Relaxed surfaces of Cu2HgSiS4 (I-42m)

Miller indices refer to the conventional cell with roughly a = 5.5 Å, c = 10.4 Å. A slab's termination, or an adsorbate's site, needn't be the most stable one. Unless it was free, the lattice is the bulk crystal's, which may come from another functional.

A (001) slab (6 Cu, 3 Hg, 12 S and 3 Si atoms), relaxed in r2SCAN:
24
Lattice="5.466 0 0 0 5.466 0 0 0 29.5642" pbc="T T F"
Cu 0 2.733 8.109
S 3.765 1.468 8.246
S 1.701 3.998 8.246
Hg 0 0 9.532
Si 2.733 2.733 9.656
S 1.534 1.542 10.987
S 3.932 3.924 10.987
Cu 2.733 0 12.207
Cu 0 2.733 12.211
S 4.28 1.184 13.438
S 1.186 4.282 13.438
Si 0 0 14.782
Hg 2.733 2.733 14.782
S 1.186 1.184 16.126
S 4.28 4.282 16.126
Cu 2.733 0 17.357
Cu 0 2.733 17.353
S 3.932 1.542 18.578
S 1.534 3.924 18.578
Si 2.733 2.733 19.909
Hg 0 0 20.032
S 1.701 1.468 21.318
S 3.765 3.998 21.318
Cu 0 2.733 21.455

A (001) slab (6 Cu, 3 Hg, 12 S and 3 Si atoms), relaxed in r2SCAN with the first 8 atoms held:
24
Lattice="5.466 0 0 0 5.466 0 0 0 28.3378" pbc="T T F"
Cu 2.733 0 12.211
Cu 0 2.733 12.211
S 3.917 1.549 13.438
S 1.549 3.917 13.438
Hg 0 0 14.782
Si 2.733 2.733 14.782
S 1.549 1.549 16.126
S 3.917 3.917 16.126
Cu 2.733 0 7.538
Cu 0 2.733 7.538
S 4.352 1.114 8.142
S 1.114 4.352 8.142
Si 0 0 9.671
Hg 2.733 2.733 9.691
S 1.157 1.157 10.969
S 4.309 4.309 10.969
Cu 2.733 0 17.461
Cu 0 2.733 17.461
S 4.242 1.224 18.585
S 1.224 4.242 18.585
Si 0 0 19.888
Hg 2.733 2.733 20.497
S 1.116 1.116 21.281
S 4.35 4.35 21.281

A (001) slab (6 Cu, 3 Hg, 12 S and 3 Si atoms), relaxed in r2SCAN with the first 8 atoms held:
24
Lattice="5.466 0 0 0 5.466 0 0 0 28.3378" pbc="T T F"
Cu 2.733 0 12.211
Cu 0 2.733 12.211
S 3.917 1.549 13.438
S 1.549 3.917 13.438
Hg 0 0 14.782
Si 2.733 2.733 14.782
S 1.549 1.549 16.126
S 3.917 3.917 16.126
Cu 2.733 0 7.818
Cu 0 2.733 7.818
S 4.51 0.957 8.125
S 0.957 4.51 8.125
Hg 2.733 2.733 9.085
Si 0 0 9.855
S 1.247 1.247 10.95
S 4.219 4.219 10.95
Cu 2.733 0 17.45
Cu 0 2.733 17.45
S 4.245 1.221 18.578
S 1.221 4.245 18.578
Si 0 0 19.884
Hg 2.733 2.733 20.478
S 1.117 1.117 21.273
S 4.349 4.349 21.273

A (101) slab (12 Cu, 6 Hg, 24 S and 6 Si atoms), relaxed in r2SCAN with the first 18 atoms held:
48
Lattice="6.4322 0 0 -1.7871 9.8962 0 0 0 28.6195" pbc="T T F"
Hg 4.11 1.09 11.896
Hg 0 6.038 11.896
S 3.035 3.305 12.633
S -1.075 8.253 12.633
Cu 0.894 2.6 13.103
Cu 3.216 7.548 13.103
S -0.241 4.441 13.895
S 2.081 9.389 13.895
Si 4.11 4.109 14.31
Si 0 9.057 14.31
S 0.713 0.974 14.725
S 3.035 5.922 14.725
Cu 5.003 0.671 15.516
Cu 0.894 5.619 15.516
S 4.178 2.769 15.987
S 0.068 7.717 15.987
Hg 1.787 2.18 16.723
Hg 4.11 7.128 16.723
S 5.325 2.463 7.746
S 1.397 7.068 7.716
Hg 5.994 0.237 7.974
Cu 3.418 1.783 8.84
Cu -0.429 6.478 8.772
S 2.017 3.518 8.866
S 4.43 8.08 9.072
Si 2.244 7.821 9.419
Si 0.073 3.086 9.496
S 1.27 9.738 9.892
S 5.285 4.789 9.982
Cu 3.081 4.473 10.629
Cu -0.89 9.443 10.651
S 0.087 1.666 11.13
S 2.392 6.606 11.193
S 0.651 4.364 17.405
S 3.068 9.375 17.506
Cu 0.924 8.617 17.926
Cu 4.976 3.606 18.015
S 1.607 0.565 18.729
S 3.777 5.487 18.678
Si 5.928 0.416 19.15
Si 1.704 4.979 19.177
S 0.545 6.869 19.489
Cu 2.768 2.166 19.79
S 4.991 2.167 19.774
Cu 4.777 7.056 19.872
Hg 2.209 8.05 20.624
S 1.697 3.826 20.843
S 4.328 8.999 20.937
